Relaxed structures from a DFT study of a free-standing 0.64 nm thick (110) film of IrAl (Pm-3m); 3 atomic layers

They can include metastable forms, forms that only their symmetry keeps from distorting, and reference structures, such as a clean host or a free molecule. Many lattices were held, and may come from another functional.

A film (3 Al and 3 Ir atoms), relaxed in PBEsol:
6
Lattice="2.994 0 0 0 4.2341 0 0 0 19.2" pbc="T T F"
Al 1.497 2.117 7.405
Ir 0 0 7.58
Al 1.497 0 9.6
Ir 0 2.117 9.6
Ir 0 0 11.62
Al 1.497 2.117 11.795

A film (3 Al and 3 Ir atoms), relaxed in r2SCAN:
6
Lattice="2.994 0 0 0 4.2341 0 0 0 19.2" pbc="T T F"
Al 1.497 2.117 7.409
Ir 0 0 7.573
Al 1.497 0 9.6
Ir 0 2.117 9.6
Ir 0 0 11.627
Al 1.497 2.117 11.791
